Relaxed surfaces of LaSn (Pnma)

Miller indices refer to the conventional cell with roughly a = 17.8 Å, b = 4.4 Å, c = 6.4 Å. A slab's termination, or an adsorbate's site, needn't be the most stable one. Unless it was free, the lattice is the bulk crystal's, which may come from another functional.

A (410) slab with N added as an adsorbate (24 La, 1 N and 24 Sn atoms), relaxed in RPBE with the first 24 atoms held:
49
Lattice="6.529 0 0 0 25.5166 0 0 0 23.0802" pbc="T T F"
Sn 3.209 4.454 6.546
Sn 0.056 17.212 6.546
Sn 4.788 10.843 6.581
Sn 5.005 23.602 6.581
La 4.753 1.409 6.862
La 3.241 7.772 6.885
La 5.041 14.167 6.862
La 0.024 20.53 6.885
Sn 1.501 2.197 7.5
La 6.397 5.174 7.497
Sn 6.518 8.568 7.489
La 1.545 11.57 7.491
Sn 1.764 14.955 7.5
La 3.396 17.932 7.497
Sn 3.276 21.326 7.489
La 1.719 24.328 7.491
Sn 3.363 1.142 9.812
Sn 4.658 7.514 9.82
Sn 6.43 13.9 9.812
Sn 5.136 20.272 9.82
La 3.21 4.483 9.938
La 4.984 10.859 9.948
La 0.055 17.241 9.938
La 4.81 23.617 9.948
La 6.474 2.007 10.647
La 1.543 8.384 10.63
La 3.326 14.737 10.643
Sn 0.099 5.349 10.769
Sn 1.861 11.725 10.762
Sn 3.289 18.058 10.788
Sn 1.377 24.475 10.779
La 1.731 21.045 10.933
N 0.761 19.973 12.841
Sn 3.3 23.446 13.035
La 3.131 1.335 13.078
Sn 4.758 4.309 13.068
La 4.979 7.687 13.086
Sn 0.004 10.673 13.083
La 0.128 14.063 13.086
Sn 4.982 16.98 13.14
La 5.09 20.42 13.149
La 1.482 5.101 13.725
La 3.281 11.466 13.708
La 1.739 18.061 13.686
La 6.487 24.342 13.707
Sn 1.728 8.413 14.009
Sn 3.312 14.738 14.036
Sn 6.472 2.085 14.052
Sn 1.663 21.352 14.492

A (410) slab (24 La and 24 Sn atoms), relaxed in RPBE with the first 24 atoms held:
48
Lattice="6.529 0 0 0 25.5166 0 0 0 23.0802" pbc="T T F"
Sn 3.209 4.454 6.546
Sn 0.056 17.212 6.546
Sn 4.788 10.843 6.581
Sn 5.005 23.602 6.581
La 4.753 1.409 6.862
La 3.241 7.772 6.885
La 5.041 14.167 6.862
La 0.024 20.53 6.885
Sn 1.501 2.197 7.5
La 6.397 5.174 7.497
Sn 6.518 8.568 7.489
La 1.545 11.57 7.491
Sn 1.764 14.955 7.5
La 3.396 17.932 7.497
Sn 3.276 21.326 7.489
La 1.719 24.328 7.491
Sn 3.363 1.142 9.812
Sn 4.658 7.514 9.82
Sn 6.43 13.9 9.812
Sn 5.136 20.272 9.82
La 3.21 4.483 9.938
La 4.984 10.859 9.948
La 0.055 17.241 9.938
La 4.81 23.617 9.948
La 6.473 2.01 10.639
La 1.544 8.391 10.625
La 3.321 14.769 10.642
La 1.716 21.149 10.635
Sn 0.099 5.353 10.77
Sn 1.868 11.739 10.762
Sn 3.168 18.107 10.769
Sn 1.394 24.498 10.762
La 3.125 1.319 13.083
Sn 4.769 4.292 13.073
La 4.988 7.687 13.087
Sn 0.015 10.683 13.083
La 0.14 14.079 13.082
Sn 5.036 17.051 13.073
La 4.808 20.443 13.084
Sn 3.249 23.439 13.08
La 1.485 5.084 13.721
La 3.294 11.483 13.692
La 1.79 17.852 13.725
La 6.502 24.234 13.697
Sn 6.47 2.037 14.034
Sn 1.741 8.41 13.995
Sn 3.325 14.804 14.038
Sn 1.531 21.169 14.013
